Relaxed surfaces of TaInO3 (Fd-3m)

Miller indices refer to the conventional cell with roughly a = 10.6 Å. A slab's termination, or an adsorbate's site, needn't be the most stable one. Unless it was free, the lattice is the bulk crystal's, which may come from another functional.

A (331) slab (20 In, 60 O and 20 Ta atoms), relaxed in r2SCAN with the first 40 atoms held:
100
Lattice="7.4823 0 0 3.7411 16.3072 0 0 0 26.7322" pbc="T T F"
O 5.612 10.948 11.087
Ta 1.871 2.146 11.24
In 5.612 2.146 11.24
Ta 3.741 10.299 11.24
Ta 7.482 10.299 11.24
O 9.353 9.651 11.393
O 0.464 0.965 11.995
O 3.277 0.965 11.995
O 5.612 7.076 12
O 3.277 11.909 12.305
O 7.947 11.909 12.305
In 3.741 5.15 12.454
In 7.482 5.15 12.454
In 5.612 13.303 12.454
Ta 9.353 13.303 12.454
O 7.947 14.697 12.602
O 10.759 14.697 12.602
O 1.871 3.223 12.908
O 4.205 9.335 12.912
O 7.018 9.335 12.912
O 5.612 0.648 13.515
Ta 0 0 13.667
Ta 3.741 0 13.667
In 1.871 8.154 13.667
Ta 5.612 8.154 13.667
O 5.612 15.659 13.82
O 4.205 6.973 14.423
O 7.018 6.973 14.423
O 9.353 13.084 14.427
O 0.464 1.61 14.733
O 3.277 1.61 14.733
Ta 1.871 3.004 14.881
In 5.612 3.004 14.881
In 3.741 11.158 14.881
In 7.482 11.158 14.881
O 3.277 4.398 15.03
O 7.947 4.398 15.03
O 5.612 9.231 15.335
O 7.947 15.342 15.34
O 10.759 15.342 15.34
In 5.612 1.997 6.611
O 0.439 0.481 7.122
O 3.302 0.481 7.122
O 3.224 3.159 7.431
O 7.999 3.159 7.431
Ta 1.871 1.562 7.577
In 3.673 9.288 7.817
In 7.551 9.288 7.817
In 5.612 12.251 8.009
O 3.333 13.342 8.048
O 7.891 13.342 8.048
O 5.612 8.246 8.229
O 5.612 3.812 8.647
O 1.871 5.082 8.765
Ta 3.667 4.295 8.868
Ta 7.557 4.295 8.868
Ta 9.353 12.504 8.939
In 7.718 15.48 8.854
In 10.988 15.48 8.854
O 1.871 1.291 9.438
O 4.283 6.021 9.456
O 6.94 6.021 9.456
O 3.23 11.067 9.493
O 7.994 11.067 9.493
Ta 5.612 7.39 9.933
O 4.013 8.567 10.266
O 7.21 8.567 10.266
O 9.353 13.526 10.445
O 3.298 3.367 10.45
O 7.925 3.367 10.45
In 1.871 7.352 10.572
O 1.871 6.697 16.004
Ta 3.735 5.999 16.107
Ta 7.488 5.999 16.107
Ta 9.353 14.423 16.228
O 5.612 5.349 16.354
In 5.612 15.884 16.407
O 1.871 2.609 16.812
O 3.325 13.058 17.107
O 7.899 13.058 17.107
O 4.207 7.571 17.234
O 7.017 7.571 17.234
O 3.956 10.406 17.253
O 7.268 10.406 17.253
Ta 5.612 8.858 17.366
O 9.353 15.451 17.714
O 3.185 5.101 17.785
O 8.039 5.101 17.785
Ta 1.871 3.625 18.335
Ta 3.735 11.815 18.342
Ta 7.488 11.815 18.342
In 1.871 7.488 18.485
In 5.612 4.684 18.875
O 5.612 12.253 18.854
O 5.612 9.399 19.073
O 9.353 11.659 19.057
O 3.304 2.795 19.243
O 7.919 2.795 19.243
In 3.833 0.709 19.413
In 7.39 0.709 19.413

A (311) slab (16 In, 48 O and 16 Ta atoms), relaxed in r2SCAN with the first 29 atoms held:
80
Lattice="7.4823 0 0 -3.7411 12.4079 0 0 0 27.6618" pbc="T T F"
O 1.871 0.284 11.834
O -0.464 1.836 11.84
O 4.205 1.836 11.84
O 5.612 4.228 12.241
Ta 0 0 12.436
Ta 3.741 0 12.436
Ta -1.871 6.204 12.436
In 1.871 6.204 12.436
O -1.871 8.18 12.632
O -0.464 10.572 13.033
O 4.205 10.572 13.033
O 1.871 12.124 13.039
O -0.464 6.06 13.831
O 4.205 6.06 13.831
In 0 3.384 14.032
In 3.741 3.384 14.032
Ta -1.871 9.588 14.032
In 1.871 9.588 14.032
O 0.464 0.708 14.233
O 3.277 0.708 14.233
O 1.871 7.052 15.024
O -0.464 8.604 15.03
O 4.205 8.604 15.03
O -1.871 10.996 15.432
Ta 1.871 0.564 15.627
In 5.612 0.564 15.627
Ta 0 6.768 15.627
Ta 3.741 6.768 15.627
O 1.871 2.54 15.822
In -0.193 2.629 7.205
In -2.021 8.279 7.438
O 0.374 4.754 7.483
In 3.652 1.881 7.62
O 0.504 12.213 7.721
O 3.338 12.107 8.017
O 3.328 7.437 8.369
O 0.161 7.498 8.376
O 5.454 5.949 8.508
O 1.754 9.915 8.748
Ta -0.151 5.531 9.045
Ta 1.786 11.974 9.007
Ta 1.737 8.153 9.123
In -2.283 12.113 9.132
O 5.443 1.504 9.432
Ta 3.776 5.684 9.427
O 1.799 5.871 9.643
O -0.547 3.795 9.8
O 4.106 3.889 9.845
O 0.51 11.654 10.685
O 3.308 11.682 10.67
In 1.907 2.615 10.894
Ta 5.625 2.798 10.875
In 3.911 9.434 10.95
In -0.344 9.46 10.906
O -0.653 6.276 10.951
O 4.109 6.393 11.062
O -1.884 6.516 16.201
O 0.411 4.992 16.487
O 3.164 5.078 16.466
O 0.388 0.438 16.95
O 3.359 0.457 16.953
O 3.162 7.892 17.329
Ta 1.941 3.746 17.404
O 0.49 7.644 17.395
In -1.3 4.384 17.945
O 0.45 2.792 18.243
O 3.254 2.74 18.303
In 4.343 9.179 18.64
Ta 1.937 7.168 18.715
In -0.42 9.286 18.696
Ta 0.078 0.628 18.753
Ta 3.677 0.704 18.753
O 1.891 5.291 18.906
O 5.634 1.071 19.014
O 3.664 11.2 19.012
O 0.129 11.29 19.036
O 1.862 0.77 19.521
O 3.525 7.502 19.8
O 0.901 8.206 19.868
In 4.035 5.332 20.416

A (100) slab (8 In, 24 O and 8 Ta atoms), relaxed in r2SCAN with the first 16 atoms held:
40
Lattice="7.4823 0 0 0 7.4823 0 0 0 25.4815" pbc="T T F"
O 5.612 3.741 10.752
In 0 0 11.418
In 3.741 0 11.418
Ta 0 3.741 11.418
Ta 3.741 3.741 11.418
O 1.871 3.741 12.084
O 4.205 2.335 12.741
O 7.018 2.335 12.741
O 4.205 5.147 12.741
O 7.018 5.147 12.741
O 5.612 0 13.397
In 1.871 1.871 14.063
Ta 5.612 1.871 14.063
In 1.871 5.612 14.063
Ta 5.612 5.612 14.063
O 5.612 3.741 14.729
In 3.287 2.97 6.089
In 0.455 4.512 6.089
O 2.575 1.37 7.24
O 1.166 6.112 7.24
O 1.871 3.741 8.139
Ta 2.001 1.888 8.937
Ta 1.741 5.594 8.937
O 1.871 0 9.521
O 0.468 2.367 10.039
O 3.274 5.115 10.039
O 3.408 2.261 10.07
O 0.333 5.221 10.07
O 4.238 1.403 15.443
O 7.092 1.538 15.411
O 4.131 5.945 15.411
O 6.986 6.079 15.443
O 1.871 0 15.96
Ta 7.465 0.13 16.544
Ta 3.758 7.352 16.544
O 5.612 0 17.343
O 0.501 0.704 18.241
O 3.24 6.778 18.241
In 6.383 1.416 19.392
In 4.84 6.066 19.392

A (111) slab (16 In, 48 O and 16 Ta atoms), relaxed in r2SCAN with the first 28 atoms held:
80
Lattice="7.4823 0 0 0 12.9597 0 0 0 27.1185" pbc="T T F"
Ta 0 0 11.647
Ta 3.741 0 11.647
Ta 1.871 3.24 11.647
In 5.612 3.24 11.647
Ta 0 6.48 11.647
Ta 3.741 6.48 11.647
In 1.871 9.72 11.647
Ta 5.612 9.72 11.647
O 0.464 1.892 12.032
O 3.277 1.892 12.032
O 5.612 5.936 12.032
O 4.205 8.372 12.032
O 7.018 8.372 12.032
O 1.871 12.416 12.032
O 1.871 3.776 13.559
O 0.464 6.212 13.559
O 3.277 6.212 13.559
O 5.612 10.256 13.559
O 4.205 12.692 13.559
O 7.018 12.692 13.559
In 0 2.16 14.702
In 3.741 2.16 14.702
Ta 1.871 5.4 14.702
In 5.612 5.4 14.702
In 0 8.64 14.702
In 3.741 8.64 14.702
In 1.871 11.88 14.702
Ta 5.612 11.88 14.702
O 5.592 7.629 7.146
O 1.604 1.63 7.226
In 0.702 3.608 7.861
O 2.214 11.854 8.192
In 4.517 11.409 8.438
In 1.764 7.006 8.573
In 0.81 10.267 8.637
Ta 1.89 0.72 8.76
In 3.781 4.131 8.883
Ta 5.604 7.578 8.889
In 5.72 1.456 8.968
O 0.265 0.301 9.636
O 4.134 6.619 9.608
O 7.144 6.749 9.61
O 5.484 9.296 9.65
O 3.613 0.526 9.668
O 1.878 2.595 9.72
O 3.282 4.585 11.136
O 1.884 7.012 11.112
O 5.636 0.567 11.241
O 0.493 4.615 11.248
O 4.221 11.108 11.154
O 7.005 11.067 11.225
O 0.444 4.678 15.726
O 3.34 4.714 15.712
O 1.863 7.199 15.738
O 5.709 0.623 15.804
O 7.117 11.088 15.781
O 4.28 11.163 15.757
O 3.322 8.968 17.196
In 1.715 1.676 17.275
In 6.006 7.298 17.331
O 1.904 11.422 17.288
O 4.34 2.481 17.482
O 5.657 5.021 17.478
Ta 5.608 1.042 17.637
Ta 1.995 7.616 17.567
Ta -0.001 10.928 17.632
O 7.049 2.444 17.66
O 0.662 9.077 17.872
O 1.913 3.717 17.984
O 0.459 6.414 18.013
Ta 3.726 10.828 18
Ta 0.016 4.412 18.132
Ta 3.821 4.395 18.1
O 5.711 10.357 18.055
O 3.225 6.338 18.174
O 7.084 12.742 18.177
O 4.316 12.761 18.185
O 3.215 10.42 19.6
O 4.131 4.132 19.763
O 7.255 4.333 19.825

A (210) slab (20 In, 60 O and 20 Ta atoms), relaxed in r2SCAN with the first 40 atoms held:
100
Lattice="10.5815 0 0 -5.2908 11.8305 0 0 0 26.4368" pbc="T T F"
O 9.259 0.885 11.008
In 2.645 2.366 11.003
Ta 7.936 2.366 11.003
O 6.613 3.847 10.999
In 0 8.281 11.003
Ta 5.291 8.281 11.003
O 1.323 0.004 11.301
O 1.979 6.507 11.595
O 5.957 6.507 11.595
O 6.613 1.179 11.889
O 3.968 0.298 12.182
In 0 4.732 12.186
Ta 5.291 4.732 12.186
O -3.968 9.167 12.191
Ta -2.645 10.647 12.186
In 2.645 10.647 12.186
O 3.968 8.286 12.484
O 4.625 2.958 12.778
O 8.602 2.958 12.778
O -1.323 9.46 13.072
In 0 1.183 13.369
Ta 5.291 1.183 13.369
O 3.968 5.617 13.374
In -2.645 7.098 13.369
Ta 2.645 7.098 13.369
O 1.323 8.579 13.365
O 6.613 4.736 13.667
O -3.311 11.239 13.961
O 0.666 11.239 13.961
O 1.323 5.911 14.255
O -1.323 5.03 14.548
O 6.613 2.068 14.557
In 2.645 3.549 14.552
Ta 7.936 3.549 14.552
Ta 0 9.464 14.552
In 5.291 9.464 14.552
O 3.968 1.187 14.85
O -0.666 7.69 15.144
O 3.311 7.69 15.144
O 9.259 2.362 15.438
In 4.512 0.617 6.311
O 6.85 0.623 6.518
O 9.342 2.565 7.202
O -0.577 5.103 7.549
In 4.694 7.362 7.477
Ta 8.124 1.197 7.657
O -1.477 10.737 7.653
O -1.755 8.051 7.849
O 3.537 5.564 8.102
O 3.871 11.648 8.344
Ta -0.535 6.75 8.361
In 4.98 3.855 8.513
Ta -0.125 3.435 8.62
Ta -2.611 9.707 8.645
O -4.092 10.868 8.583
O 1.233 7.08 8.845
In 2.585 9.58 8.976
O 0.574 1.731 9.078
O 7.259 1.791 9.193
O 1.336 4.412 9.403
In 7.29 5.992 9.481
O 6.592 8.276 9.489
Ta 2.663 5.907 9.781
O 3.854 7.528 9.805
Ta -5.253 11.787 9.854
In 5.149 0.212 9.975
O -1.346 3.538 9.968
O -1.914 10.101 10.323
O 4.597 10.064 10.39
O 3.936 4.719 10.634
O -1.264 10.373 15.675
O 1.371 1.439 15.845
Ta -0.158 5.944 15.799
Ta 2.802 0.017 15.917
In 5.269 6.776 16.011
O 0.733 4.14 16.141
O 7.096 4.376 16.109
O 1.289 9.27 16.061
In 7.493 0.756 16.562
O -3.784 10.551 16.701
Ta 0.213 2.411 17.118
O 1.236 6.585 17.055
Ta 2.503 8.182 17.119
O -1.457 5.68 17.175
O 4.137 9.339 17.172
O 3.624 0.731 17.434
In 4.445 2.646 17.399
In 2.459 4.802 17.495
O 3.732 6.503 17.497
O 10.223 0.652 17.829
Ta 7.73 4.118 17.876
Ta 5.359 10.623 17.912
O 6.469 2.618 17.965
O -1.284 3.139 18.17
O 1.512 3.046 18.292
In 0.105 10.147 18.504
In -2.266 7.272 18.732
O 1.873 8.78 18.701
O 7.193 5.378 19.068
O 5.938 10.132 19.471
